Relaxed surfaces of NaMoSi2O6 (C2/c)

Miller indices refer to the conventional cell with roughly a = 9.8 Å, b = 8.9 Å, c = 5.3 Å, beta = 107.2°. A slab's termination, or an adsorbate's site, needn't be the most stable one. Unless it was free, the lattice is the bulk crystal's, which may come from another functional.

A (110) slab (4 Mo, 4 Na, 24 O and 8 Si atoms), relaxed in r2SCAN:
40
Lattice="5.2011 0 0 1.3587 6.5377 0 0 0 27.393" pbc="T T F"
O 0.542 0.879 7.39
O 5.734 3.592 7.942
Mo 1.223 5.601 7.932
Si 0.682 2.081 8.444
O 4.698 6.229 8.653
O 2.091 1.967 9.303
Na 3.963 4.128 9.364
O 4.684 1.834 9.598
Si 3.303 0.935 9.705
O 2.046 5.421 9.735
O 3.055 0.478 11.224
Si 1.763 4.961 11.245
O 5.587 4.081 11.322
Na 1.149 1.745 11.585
O 2.989 3.927 11.58
Si 4.385 3.798 12.416
O 1.713 6.152 12.357
O 4.572 2.325 12.963
Mo 3.72 0.452 13.174
O 4.475 4.986 13.528
O 2.085 1.552 13.866
Mo 2.839 6.086 14.221
O 1.987 4.213 14.431
O 4.847 0.386 15.037
Si 2.174 2.74 14.978
O 3.571 2.611 15.814
Na 5.41 4.793 15.809
Si 4.796 1.577 16.149
O 0.973 2.457 16.073
O 3.505 6.06 16.171
O 4.513 1.117 17.659
Si 3.257 5.603 17.689
O 1.876 4.704 17.796
Na 2.596 2.41 18.031
O 4.469 4.571 18.092
O 1.862 0.309 18.741
Si 5.878 4.457 18.95
Mo 5.336 0.937 19.462
O 0.826 2.946 19.453
O 6.017 5.659 20.004
